Relaxed structures from a DFT study of the reaction N-H* + SiMe3(NEt2) → N-SiMe3* + HNEt2 (first ligand exchange) on β-Si3N4(0001) with 6.0 NH2 and 6.0 NH per nm²

They can include metastable forms and reference structures, such as a clean host or a free molecule. Learned potentials proposed many of the starting structures, and made any amorphous part.

A slab (C7H64N70Si46), relaxed in r2SCAN+rVV10 with the first 60 atoms held:
187
Lattice="13.1581 0 0 -6.5791 11.3953 0 0 0 27.5" pbc="T T F"
H 10.907 0.976 6
H 6.859 1.361 6
H 1.971 1.461 6
H 4.328 4.775 6
H 0.28 5.159 6
H 8.55 5.26 6
H -2.251 8.573 6
H 6.859 8.958 6
H 1.971 9.058 6
H 4.546 1.866 6.36
H -0.657 2.727 6.36
H 9.269 3.005 6.359
H -2.033 5.664 6.36
H 5.922 6.525 6.36
H 2.689 6.803 6.359
H 4.546 9.463 6.36
H -0.657 10.323 6.36
H -3.89 10.602 6.359
N 8.772 0 7.197
Si 10.487 0.212 7.197
Si 7.731 1.379 7.197
Si 1.52 2.207 7.197
N -0.203 2.392 7.197
N 4.609 2.426 7.197
N 8.752 2.779 7.197
N 2.193 3.798 7.197
Si 3.908 4.011 7.197
Si 1.152 5.177 7.197
Si 8.099 6.006 7.197
N -1.97 6.225 7.197
N 6.376 6.191 7.197
N 2.173 6.577 7.197
N -4.386 7.597 7.197
Si -2.672 7.809 7.197
Si 7.731 8.975 7.197
Si 1.52 9.804 7.197
N -0.203 9.989 7.197
N 4.609 10.023 7.197
N -4.406 10.375 7.197
N 4.386 0 8.649
N 10.985 1.02 8.649
N 1.97 1.372 8.649
N 6.783 1.406 8.649
Si 5.059 1.591 8.649
Si -1.152 2.42 8.649
Si 9.251 3.586 8.649
N -2.193 3.799 8.649
N 4.406 4.818 8.649
N 0.203 5.205 8.649
N 8.549 5.171 8.649
Si -1.52 5.389 8.649
Si 5.427 6.218 8.649
Si 2.672 7.384 8.649
N 4.386 7.597 8.649
N -2.173 8.617 8.649
N 1.97 8.969 8.649
N 6.782 9.003 8.649
Si 5.059 9.188 8.649
Si -1.152 10.017 8.649
Si -3.908 11.183 8.649
N 8.772 0 10.133
Si 10.493 0.2 10.103
Si 7.738 1.39 10.103
Si 1.506 2.208 10.102
N -0.218 2.391 10.094
N 4.619 2.414 10.096
N 8.76 2.792 10.095
N 2.194 3.798 10.132
Si 3.915 3.999 10.102
Si 1.16 5.188 10.101
Si 8.085 6.006 10.102
N -1.962 6.211 10.094
N 6.36 6.19 10.095
N 2.18 6.591 10.094
N -4.386 7.597 10.132
Si -2.664 7.797 10.102
Si 7.738 8.987 10.102
Si 1.505 9.805 10.101
N -0.219 9.99 10.094
N 4.617 10.01 10.095
N -4.398 10.388 10.094
N 4.387 0.001 11.649
N 10.992 1.001 11.557
N 1.953 1.375 11.555
N 6.797 1.422 11.559
Si 5.077 1.588 11.558
Si -1.163 2.407 11.555
Si 9.246 3.601 11.556
N -2.193 3.797 11.647
N 4.412 4.801 11.558
N 0.215 5.215 11.554
N 8.53 5.174 11.557
Si -1.505 5.383 11.554
Si 5.415 6.208 11.557
Si 2.666 7.401 11.554
N 4.385 7.597 11.649
N -2.166 8.599 11.556
N 1.949 8.973 11.554
N 6.795 9.017 11.556
Si 5.075 9.185 11.557
Si -1.162 10.006 11.556
Si -3.91 11.198 11.555
N -0.154 2.423 12.934
N 4.563 2.453 12.941
N 8.756 2.727 12.94
N -2.017 6.247 12.937
N 6.42 6.219 12.94
N 2.18 6.51 12.93
N -0.155 10.027 12.937
N 4.561 10.048 12.94
N -4.401 10.319 12.936
Si 10.481 0.228 13.024
Si 7.725 1.366 13.024
Si 1.538 2.205 13.018
Si 3.897 4.025 13.021
Si 1.143 5.154 13.015
Si 8.115 6.006 13.02
Si -2.682 7.82 13.017
Si 7.726 8.959 13.017
Si 1.54 9.811 13.019
N 8.775 0.004 13.194
N 2.193 3.794 13.187
N -4.386 7.595 13.183
H 4.144 1.819 13.621
H 9.516 2.68 13.619
H -0.495 3.098 13.618
H -2.431 5.615 13.62
H 2.944 6.455 13.604
H 6.084 6.902 13.619
H 4.128 9.414 13.611
H -3.644 10.275 13.619
H -0.493 10.713 13.612
N 10.935 1.135 14.422
N 6.721 1.3 14.43
N 2.098 1.369 14.425
N 4.331 4.934 14.431
N 0.142 5.087 14.425
N 8.674 5.175 14.43
N -2.232 8.72 14.42
N 2.102 8.942 14.388
N 6.724 8.889 14.423
H 11.915 1.346 14.542
H 1.824 7.974 14.453
H -1.25 8.928 14.531
H 6.046 9.628 14.549
H 1.785 0.417 14.554
H 6.048 2.043 14.553
H 8.366 4.223 14.562
H 5.311 5.14 14.563
H -0.517 5.841 14.563
H 10.504 0.848 15.289
H 7.213 1.097 15.289
H 2.033 1.9 15.281
H 3.902 4.607 15.287
H 0.645 4.877 15.276
H 8.603 5.711 15.284
H -2.644 8.403 15.286
H 7.212 8.681 15.282
H 2.103 9.384 15.296
H 4.112 7.541 16.098
H -0.379 10.105 16.177
H 8.896 0.003 16.298
H 0.489 7.706 16.424
H 4.41 9.247 16.399
H 1.963 6.774 16.485
C 4.374 8.264 16.873
C 1.279 7.372 17.103
H 5.377 8.018 17.234
C -0.441 10.104 17.267
C 8.875 0.038 17.392
N 2.001 8.531 17.606
H -1.087 9.277 17.572
H -0.941 11.032 17.557
H 8.476 1.012 17.69
H 3.329 11.381 17.747
H 0.182 5.615 17.762
C 3.373 8.259 18.023
Si 1.249 10.023 18.052
C 0.671 6.493 18.193
H 3.419 7.293 18.546
H -0.078 7.05 18.761
H 3.675 9.007 18.765
H 1.431 6.146 18.896
C 1.1 10.224 19.91
H 0.684 11.201 20.17
H 0.447 9.458 20.337
H 2.071 10.141 20.405

A slab (C7H64N70Si46), relaxed in r2SCAN+rVV10 with the first 60 atoms held:
187
Lattice="13.1581 0 0 -6.5791 11.3953 0 0 0 27.5" pbc="T T F"
H 10.907 0.976 6
H 6.859 1.361 6
H 1.971 1.461 6
H 4.328 4.775 6
H 0.28 5.159 6
H 8.55 5.26 6
H -2.251 8.573 6
H 6.859 8.958 6
H 1.971 9.058 6
H 4.546 1.866 6.36
H -0.657 2.727 6.36
H 9.269 3.005 6.359
H -2.033 5.664 6.36
H 5.922 6.525 6.36
H 2.689 6.803 6.359
H 4.546 9.463 6.36
H -0.657 10.323 6.36
H -3.89 10.602 6.359
N 8.772 0 7.197
Si 10.487 0.212 7.197
Si 7.731 1.379 7.197
Si 1.52 2.207 7.197
N -0.203 2.392 7.197
N 4.609 2.426 7.197
N 8.752 2.779 7.197
N 2.193 3.798 7.197
Si 3.908 4.011 7.197
Si 1.152 5.177 7.197
Si 8.099 6.006 7.197
N -1.97 6.225 7.197
N 6.376 6.191 7.197
N 2.173 6.577 7.197
N -4.386 7.597 7.197
Si -2.672 7.809 7.197
Si 7.731 8.975 7.197
Si 1.52 9.804 7.197
N -0.203 9.989 7.197
N 4.609 10.023 7.197
N -4.406 10.375 7.197
N 4.386 0 8.649
N 10.985 1.02 8.649
N 1.97 1.372 8.649
N 6.783 1.406 8.649
Si 5.059 1.591 8.649
Si -1.152 2.42 8.649
Si 9.251 3.586 8.649
N -2.193 3.799 8.649
N 4.406 4.818 8.649
N 0.203 5.205 8.649
N 8.549 5.171 8.649
Si -1.52 5.389 8.649
Si 5.427 6.218 8.649
Si 2.672 7.384 8.649
N 4.386 7.597 8.649
N -2.173 8.617 8.649
N 1.97 8.969 8.649
N 6.782 9.003 8.649
Si 5.059 9.188 8.649
Si -1.152 10.017 8.649
Si -3.908 11.183 8.649
N 8.772 -0.001 10.131
Si 10.493 0.2 10.102
Si 7.739 1.39 10.102
Si 1.506 2.208 10.102
N -0.218 2.392 10.094
N 4.618 2.413 10.095
N 8.76 2.792 10.095
N 2.193 3.799 10.132
Si 3.915 3.998 10.102
Si 1.159 5.189 10.101
Si 8.085 6.006 10.102
N -1.962 6.212 10.095
N 6.36 6.191 10.095
N 2.181 6.59 10.094
N -4.386 7.597 10.132
Si -2.664 7.798 10.102
Si 7.738 8.987 10.102
Si 1.506 9.804 10.102
N -0.219 9.989 10.094
N 4.617 10.01 10.095
N -4.398 10.388 10.094
N 4.386 0.001 11.648
N 10.991 1.003 11.554
N 1.954 1.375 11.555
N 6.796 1.42 11.557
Si 5.077 1.587 11.556
Si -1.163 2.408 11.555
Si 9.246 3.602 11.557
N -2.193 3.799 11.649
N 4.413 4.8 11.556
N 0.215 5.218 11.555
N 8.531 5.175 11.557
Si -1.505 5.386 11.557
Si 5.416 6.208 11.557
Si 2.666 7.4 11.556
N -2.166 8.6 11.556
N 1.948 8.972 11.556
N 6.794 9.017 11.557
Si 5.074 9.185 11.557
Si -1.162 10.007 11.556
Si -3.911 11.197 11.555
N 4.385 7.597 11.65
N -0.153 2.421 12.933
N 4.566 2.451 12.939
N 8.754 2.727 12.939
N 6.421 6.219 12.94
N -2.019 6.251 12.941
N 2.181 6.51 12.934
N -0.158 10.026 12.938
N 4.56 10.05 12.94
N -4.404 10.321 12.937
Si 10.478 0.23 13.02
Si 7.725 1.365 13.022
Si 1.54 2.205 13.018
Si 3.901 4.023 13.018
Si 1.146 5.152 13.015
Si 8.115 6.007 13.02
Si -2.682 7.826 13.019
Si 7.724 8.959 13.018
Si 1.537 9.809 13.021
N 8.773 0.002 13.189
N 2.197 3.793 13.184
N -4.387 7.597 13.185
H 4.149 1.818 13.621
H 9.513 2.678 13.619
H -0.491 3.099 13.615
H -2.449 5.618 13.615
H 2.944 6.457 13.609
H 6.08 6.894 13.623
H 4.127 9.416 13.612
H -3.646 10.272 13.618
H -0.493 10.714 13.612
N 10.925 1.145 14.415
N 6.725 1.295 14.43
N 2.098 1.373 14.427
N 4.336 4.926 14.429
N 0.14 5.072 14.417
N 8.678 5.177 14.428
N -2.242 8.736 14.422
N 2.096 8.944 14.399
N 6.72 8.898 14.429
H 11.907 1.35 14.534
H -0.554 5.793 14.544
H 1.817 7.976 14.464
H -1.263 8.958 14.534
H 6.061 9.656 14.543
H 1.79 0.421 14.559
H 6.055 2.038 14.568
H 8.372 4.223 14.561
H 5.317 5.123 14.57
H 10.512 0.815 15.276
H 7.215 1.072 15.285
H 2.033 1.908 15.282
H 3.9 4.592 15.277
H 0.62 4.859 15.28
H 8.614 5.711 15.283
H -2.641 8.39 15.283
H 7.229 8.721 15.285
H 2.058 9.398 15.301
H -0.232 7.357 16.141
H 4.308 9.739 16.299
H 2.153 6.789 16.36
H 3.752 7.474 16.443
H 0.101 10.392 16.43
H 3.078 10.922 16.754
C 2.884 7.207 17.058
C 3.881 10.288 17.141
C -0.33 7.294 17.227
H -0.039 6.287 17.537
H -1.389 7.415 17.472
C 0.086 10.31 17.521
H 3.744 5.279 17.582
H 4.658 10.935 17.559
N 2.332 8.412 17.662
H -0.938 10.508 17.85
H 0.715 11.107 17.927
C 3.276 6.136 18.074
Si 0.667 8.619 18.083
C 3.324 9.337 18.195
H 2.397 5.78 18.618
H 4.147 8.78 18.66
H 3.986 6.523 18.806
H 2.874 9.925 19.003
C 0.392 8.499 19.935
H -0.661 8.651 20.186
H 0.687 7.516 20.311
H 0.967 9.248 20.485

A slab (C7H64N70Si46), relaxed in r2SCAN+rVV10 with the first 60 atoms held:
187
Lattice="13.1581 0 0 -6.5791 11.3953 0 0 0 27.5" pbc="T T F"
H 10.907 0.976 6
H 6.859 1.361 6
H 1.971 1.461 6
H 4.328 4.775 6
H 0.28 5.159 6
H 8.55 5.26 6
H -2.251 8.573 6
H 6.859 8.958 6
H 1.971 9.058 6
H 4.546 1.866 6.36
H -0.657 2.727 6.36
H 9.269 3.005 6.359
H -2.033 5.664 6.36
H 5.922 6.525 6.36
H 2.689 6.803 6.359
H 4.546 9.463 6.36
H -0.657 10.323 6.36
H -3.89 10.602 6.359
N 8.772 0 7.197
Si 10.487 0.212 7.197
Si 7.731 1.379 7.197
Si 1.52 2.207 7.197
N -0.203 2.392 7.197
N 4.609 2.426 7.197
N 8.752 2.779 7.197
N 2.193 3.798 7.197
Si 3.908 4.011 7.197
Si 1.152 5.177 7.197
Si 8.099 6.006 7.197
N -1.97 6.225 7.197
N 6.376 6.191 7.197
N 2.173 6.577 7.197
N -4.386 7.597 7.197
Si -2.672 7.809 7.197
Si 7.731 8.975 7.197
Si 1.52 9.804 7.197
N -0.203 9.989 7.197
N 4.609 10.023 7.197
N -4.406 10.375 7.197
N 4.386 0 8.649
N 10.985 1.02 8.649
N 1.97 1.372 8.649
N 6.783 1.406 8.649
Si 5.059 1.591 8.649
Si -1.152 2.42 8.649
Si 9.251 3.586 8.649
N -2.193 3.799 8.649
N 4.406 4.818 8.649
N 0.203 5.205 8.649
N 8.549 5.171 8.649
Si -1.52 5.389 8.649
Si 5.427 6.218 8.649
Si 2.672 7.384 8.649
N 4.386 7.597 8.649
N -2.173 8.617 8.649
N 1.97 8.969 8.649
N 6.782 9.003 8.649
Si 5.059 9.188 8.649
Si -1.152 10.017 8.649
Si -3.908 11.183 8.649
N 8.772 -0.001 10.132
Si 10.493 0.2 10.101
Si 7.738 1.389 10.102
Si 1.506 2.208 10.102
N -0.219 2.391 10.094
N 4.617 2.413 10.095
N 8.759 2.792 10.094
N 2.193 3.799 10.132
Si 3.914 3.998 10.102
Si 1.159 5.189 10.102
Si 8.085 6.007 10.102
N -1.962 6.211 10.095
N 6.36 6.191 10.095
N 2.18 6.591 10.094
N -4.386 7.597 10.131
Si -2.664 7.797 10.101
Si 7.738 8.987 10.101
Si 1.506 9.804 10.103
N -0.219 9.989 10.095
N 4.618 10.01 10.095
N -4.398 10.389 10.095
N 4.386 0 11.649
N 10.99 1.003 11.554
N 1.953 1.375 11.556
N 6.795 1.419 11.556
Si 5.075 1.586 11.556
Si -1.163 2.408 11.555
Si 9.246 3.601 11.555
N -2.193 3.798 11.648
N 4.412 4.799 11.556
N 0.215 5.217 11.557
N 8.531 5.174 11.555
Si -1.504 5.384 11.556
Si 5.415 6.207 11.556
Si 2.668 7.401 11.554
N -2.166 8.599 11.556
N 1.951 8.974 11.558
N 6.795 9.017 11.556
Si 5.075 9.186 11.559
Si -1.162 10.006 11.557
Si -3.911 11.198 11.556
N 4.386 7.599 11.65
N -0.155 2.421 12.935
N 4.564 2.451 12.938
N 8.751 2.727 12.937
N -2.017 6.248 12.939
N 6.421 6.219 12.937
N 2.184 6.512 12.932
N -0.156 10.023 12.939
N 4.563 10.053 12.943
N -4.404 10.32 12.938
Si 10.475 0.232 13.019
Si 7.722 1.365 13.019
Si 1.538 2.207 13.02
Si 3.899 4.023 13.02
Si 1.146 5.157 13.019
Si 8.115 6.005 13.018
Si -2.682 7.822 13.016
Si 7.726 8.956 13.016
Si 1.539 9.807 13.025
N 8.772 0.003 13.189
N 2.195 3.796 13.187
N 8.773 7.593 13.181
H 4.155 1.818 13.624
H 9.511 2.681 13.617
H -0.499 3.091 13.622
H -2.434 5.617 13.622
H 2.95 6.453 13.602
H 6.083 6.898 13.619
H 4.133 9.42 13.617
H -3.649 10.277 13.622
H -0.498 10.699 13.622
N 10.913 1.152 14.416
N 6.724 1.3 14.431
N 2.095 1.373 14.429
N 4.339 4.93 14.422
N 0.15 5.099 14.431
N 8.67 5.175 14.431
N -2.237 8.726 14.42
N 2.1 8.949 14.411
N 6.725 8.883 14.425
H 1.819 7.979 14.46
H -1.252 8.923 14.53
H 1.779 0.424 14.564
H 11.894 1.338 14.565
H 6.067 2.055 14.568
H 8.36 4.222 14.561
H 5.315 5.145 14.563
H -0.52 5.845 14.559
H 6.067 9.637 14.557
H 10.462 0.856 15.27
H 7.231 1.089 15.279
H 2.034 1.91 15.282
H 3.887 4.652 15.281
H 0.649 4.897 15.286
H 8.588 5.71 15.284
H -2.635 8.374 15.281
H 7.23 8.684 15.277
H 1.98 9.393 15.314
H 3.658 7.307 16.072
H 4.526 10.199 16.073
H 0.216 7.764 16.417
H -0.669 9.256 16.746
H 2.33 11.288 16.671
H 0.637 10.99 16.99
C 4.734 10.109 17.142
C 3.706 7.231 17.161
C -0.229 8.371 17.209
H 5.756 9.736 17.246
H 4.664 6.772 17.421
C 1.637 10.919 17.436
H 2.917 6.547 17.488
H 4.704 11.108 17.584
H -1.041 7.801 17.669
N 1.932 9.516 17.695
Si 3.544 8.919 17.948
C 0.817 8.753 18.249
H 8.01 1.458 18.401
C 8.289 0.433 18.661
H 1.213 7.839 18.704
H 9.301 0.452 19.071
H 0.336 9.306 19.068
H 7.613 0.093 19.448
C 3.951 8.768 19.775
H 4.963 8.38 19.921
H 3.266 8.088 20.287
H 3.89 9.736 20.279

A slab (C7H64N70Si46), relaxed in r2SCAN+rVV10 with the first 60 atoms held:
187
Lattice="13.1581 0 0 -6.5791 11.3953 0 0 0 27.5" pbc="T T F"
H 10.907 0.976 6
H 6.859 1.361 6
H 1.971 1.461 6
H 4.328 4.775 6
H 0.28 5.159 6
H 8.55 5.26 6
H -2.251 8.573 6
H 6.859 8.958 6
H 1.971 9.058 6
H 4.546 1.866 6.36
H -0.657 2.727 6.36
H 9.268 3.005 6.359
H -2.033 5.664 6.36
H 5.922 6.525 6.36
H 2.69 6.803 6.359
H 4.546 9.463 6.36
H -0.657 10.323 6.36
H -3.89 10.602 6.359
N 8.772 0 7.197
Si 10.487 0.212 7.197
Si 7.731 1.378 7.197
Si 1.52 2.207 7.197
N -0.203 2.392 7.197
N 4.609 2.426 7.197
N 8.752 2.779 7.197
N 2.193 3.798 7.197
Si 3.908 4.011 7.197
Si 1.152 5.177 7.197
Si 8.099 6.006 7.197
N -1.97 6.225 7.197
N 6.376 6.19 7.197
N 2.173 6.577 7.197
N -4.386 7.597 7.197
Si -2.672 7.809 7.197
Si 7.731 8.975 7.197
Si 1.52 9.804 7.197
N -0.203 9.989 7.197
N 4.609 10.023 7.197
N -4.406 10.375 7.197
N 4.386 0 8.649
N 10.985 1.02 8.649
N 1.97 1.372 8.649
N 6.782 1.406 8.649
Si 5.059 1.591 8.649
Si -1.152 2.42 8.649
Si 9.251 3.586 8.649
N -2.193 3.798 8.649
N 4.406 4.818 8.649
N 0.203 5.205 8.649
N 8.549 5.171 8.649
Si -1.52 5.39 8.649
Si 5.427 6.218 8.649
Si 2.672 7.384 8.649
N 4.386 7.597 8.649
N -2.173 8.617 8.649
N 1.97 8.969 8.649
N 6.782 9.003 8.649
Si 5.059 9.188 8.649
Si -1.152 10.017 8.649
Si -3.908 11.183 8.649
N 8.772 0.001 10.131
Si 10.493 0.201 10.102
Si 7.738 1.391 10.102
Si 1.505 2.207 10.102
N -0.219 2.392 10.095
N 4.617 2.413 10.096
N 8.759 2.793 10.095
N 2.192 3.798 10.133
Si 3.914 3.998 10.102
Si 1.158 5.189 10.102
Si 8.085 6.007 10.102
N -1.963 6.211 10.095
N 6.36 6.19 10.095
N 2.181 6.59 10.095
N -4.386 7.597 10.132
Si -2.664 7.798 10.103
Si 7.738 8.987 10.102
Si 1.506 9.805 10.101
N -0.219 9.989 10.094
N 4.617 10.01 10.095
N -4.398 10.389 10.095
N 10.99 1.004 11.556
N 1.951 1.375 11.556
N 6.795 1.421 11.557
Si 5.075 1.587 11.557
Si -1.164 2.409 11.555
Si 9.245 3.602 11.557
N 10.964 3.798 11.649
N 4.411 4.801 11.556
N 0.214 5.219 11.556
N 8.53 5.175 11.558
Si -1.506 5.385 11.557
Si 5.416 6.207 11.556
Si 2.668 7.399 11.556
N 4.386 7.597 11.649
N -2.166 8.598 11.557
N 1.955 8.973 11.554
N 6.795 9.016 11.556
Si 5.075 9.184 11.556
Si -1.162 10.005 11.555
Si -3.913 11.198 11.558
N 4.386 0 11.652
N -0.158 2.421 12.937
N 4.564 2.453 12.94
N 8.752 2.727 12.941
N -2.025 6.248 12.939
N 6.42 6.219 12.938
N 2.174 6.522 12.937
N -0.148 10.03 12.931
N 4.563 10.051 12.937
N -4.405 10.319 12.941
Si 10.48 0.229 13.02
Si 7.725 1.363 13.02
Si 1.535 2.21 13.018
Si 3.898 4.026 13.02
Si 1.144 5.16 13.018
Si 8.114 6.008 13.02
Si -2.683 7.825 13.022
Si 7.721 8.958 13.02
Si 1.545 9.808 13.017
N 8.776 0.003 13.185
N 2.194 3.798 13.183
N 8.77 7.597 13.189
H 4.142 1.819 13.619
H 9.509 2.683 13.622
H -0.498 3.098 13.62
H -2.442 5.614 13.62
H 2.929 6.48 13.621
H 6.08 6.899 13.618
H 4.146 9.418 13.619
H -3.641 10.259 13.614
H -0.481 10.721 13.604
N 10.92 1.13 14.428
N 6.721 1.283 14.427
N 2.098 1.376 14.42
N 4.336 4.927 14.428
N 0.139 5.089 14.422
N 8.666 5.175 14.434
N -2.208 8.745 14.401
N 6.711 8.884 14.422
H -1.222 8.971 14.433
N 2.106 8.973 14.421
H -0.538 5.828 14.548
H 1.794 0.423 14.558
H 11.9 1.335 14.564
H 6.051 2.025 14.571
H 8.349 4.223 14.557
H 5.316 5.133 14.563
H 1.791 8.023 14.558
H 6.045 9.63 14.561
H 10.486 0.807 15.282
H 7.208 1.046 15.281
H 2.078 1.905 15.279
H 3.903 4.605 15.282
H 0.626 4.883 15.283
H 8.557 5.71 15.285
H -2.518 8.41 15.304
H 7.2 8.653 15.275
H 2.053 9.506 15.278
H -2.625 11.239 15.937
H -0.035 9.663 16.299
H -2.437 6.154 16.383
H -4.247 9.383 16.488
H -0.839 6.853 16.647
H -4.304 7.645 16.68
C 3.959 0.045 17.011
C -1.691 6.388 17.147
H 4.528 0.966 17.168
C -4.112 8.583 17.223
H 2.931 0.239 17.329
C -0.067 9.803 17.383
H -1.364 5.442 17.587
H 0.543 10.677 17.63
N -2.728 8.592 17.668
H 0.407 8.934 17.847
H 6.999 8.674 17.947
Si -1.831 10.046 17.963
C -2.247 7.326 18.213
C 8.017 8.743 18.339
H -3.052 6.826 18.767
H -5.029 9.714 18.826
H -1.465 7.527 18.953
H 8.135 7.97 19.101
C -1.783 10.472 19.791
H -1.168 11.357 19.974
H -2.785 10.677 20.176
H -1.363 9.657 20.386

A slab (C3H53N69Si46), relaxed in r2SCAN+rVV10 with the first 60 atoms held:
171
Lattice="13.1581 0 0 -6.5791 11.3953 0 0 0 27.5" pbc="T T F"
H 10.907 0.976 6
H 6.859 1.361 6
H 1.971 1.461 6
H 4.328 4.775 6
H 0.28 5.159 6
H 8.55 5.26 6
H -2.251 8.573 6
H 6.859 8.958 6
H 1.971 9.058 6
H 4.546 1.866 6.36
H -0.657 2.727 6.36
H 9.269 3.005 6.359
H -2.033 5.664 6.36
H 5.922 6.525 6.36
H 2.689 6.803 6.359
H 4.546 9.463 6.36
H -0.657 10.323 6.36
H -3.89 10.602 6.359
N 8.772 0 7.197
Si 10.487 0.212 7.197
Si 7.731 1.379 7.197
Si 1.52 2.207 7.197
N -0.203 2.392 7.197
N 4.609 2.426 7.197
N 8.752 2.779 7.197
N 2.193 3.798 7.197
Si 3.908 4.011 7.197
Si 1.152 5.177 7.197
Si 8.099 6.006 7.197
N -1.97 6.225 7.197
N 6.376 6.191 7.197
N 2.173 6.577 7.197
N -4.386 7.597 7.197
Si -2.672 7.809 7.197
Si 7.731 8.975 7.197
Si 1.52 9.804 7.197
N -0.203 9.989 7.197
N 4.609 10.023 7.197
N -4.406 10.375 7.197
N 4.386 0 8.649
N 10.985 1.02 8.649
N 1.97 1.372 8.649
N 6.783 1.406 8.649
Si 5.059 1.591 8.649
Si -1.152 2.42 8.649
Si 9.251 3.586 8.649
N -2.193 3.799 8.649
N 4.406 4.818 8.649
N 0.203 5.205 8.649
N 8.549 5.171 8.649
Si -1.52 5.389 8.649
Si 5.427 6.218 8.649
Si 2.672 7.384 8.649
N 4.386 7.597 8.649
N -2.173 8.617 8.649
N 1.97 8.969 8.649
N 6.782 9.003 8.649
Si 5.059 9.188 8.649
Si -1.152 10.017 8.649
Si -3.908 11.183 8.649
Si 10.492 0.2 10.103
Si 7.738 1.389 10.102
Si 1.505 2.207 10.102
N -0.22 2.39 10.095
N 4.617 2.414 10.093
N 8.761 2.79 10.093
N 2.193 3.798 10.132
Si 3.914 3.999 10.101
Si 1.159 5.189 10.101
Si 8.086 6.006 10.102
N -1.962 6.211 10.094
N 6.361 6.191 10.094
N 2.181 6.592 10.094
N -4.385 7.597 10.132
Si -2.664 7.798 10.102
Si 7.738 8.987 10.101
Si 1.505 9.801 10.108
N -0.219 9.988 10.094
N 4.617 10.009 10.096
N -4.399 10.388 10.093
N 2.193 11.392 10.136
N 4.384 0.002 11.641
N 10.988 0.999 11.56
N 1.949 1.374 11.555
N 6.796 1.423 11.554
Si 5.076 1.586 11.552
Si -1.165 2.405 11.557
Si 9.247 3.6 11.554
N -2.193 3.796 11.647
N 4.412 4.801 11.555
N 0.215 5.218 11.554
N 8.532 5.174 11.555
Si -1.506 5.383 11.554
Si 5.418 6.206 11.556
Si 2.669 7.401 11.554
N -2.164 8.599 11.557
N 1.942 8.97 11.571
N 6.796 9.018 11.557
Si 5.077 9.186 11.558
Si -1.163 10.009 11.555
Si -3.912 11.198 11.553
N 4.387 7.598 11.652
N -0.158 2.417 12.938
N 4.555 2.449 12.932
N 8.755 2.723 12.934
N -2.017 6.248 12.936
N 6.425 6.219 12.937
N 2.198 6.496 12.932
N -0.163 10.04 12.935
N 4.557 10.051 12.941
N -4.399 10.32 12.936
Si 10.47 0.231 13.027
Si 7.718 1.367 13.023
Si 1.535 2.201 13.021
Si 3.895 4.019 13.013
Si 1.141 5.147 13.015
Si 8.121 6.006 13.019
Si -2.676 7.822 13.02
Si 7.731 8.958 13.016
Si 1.527 9.812 13.044
N 8.767 0.003 13.205
N 2.192 3.79 13.183
N -4.38 7.595 13.182
H 4.143 1.815 13.615
H 9.51 2.684 13.618
H -0.5 3.09 13.624
H -2.431 5.615 13.62
H 2.986 6.388 13.574
H 6.09 6.903 13.616
H 4.169 9.412 13.631
H -3.643 10.28 13.619
H -0.513 10.712 13.617
H 1.843 7.9 14.171
N 10.914 1.137 14.428
N 6.698 1.326 14.411
N 2.097 1.371 14.429
N 4.335 4.93 14.42
N 0.138 5.09 14.42
N 8.679 5.173 14.426
N -2.227 8.72 14.428
N 1.977 8.886 14.417
N 6.73 8.887 14.421
H 6.037 2.079 14.526
H 5.316 5.137 14.544
H -0.523 5.845 14.54
H 1.784 0.421 14.568
H 11.891 1.341 14.58
H 8.364 4.224 14.564
H -1.244 8.919 14.554
H 6.071 9.639 14.562
H 10.447 0.866 15.281
H 7.149 1.081 15.279
H 2.037 1.909 15.282
H 3.917 4.595 15.278
H 0.64 4.91 15.278
H 8.625 5.71 15.281
H -2.652 8.395 15.285
H 7.219 8.668 15.278
Si 2.221 9.073 16.11
H 4.478 10.139 16.141
H 4.604 8.381 16.181
H 8.413 0.098 16.508
H 2.098 6.641 16.519
H 0.295 10.615 16.514
C 4.033 9.232 16.561
H 0.505 7.375 16.72
C 1.343 10.567 16.818
C 1.571 7.513 16.918
H 4.163 9.273 17.646
H 1.376 10.539 17.911
H 1.719 7.524 18.001
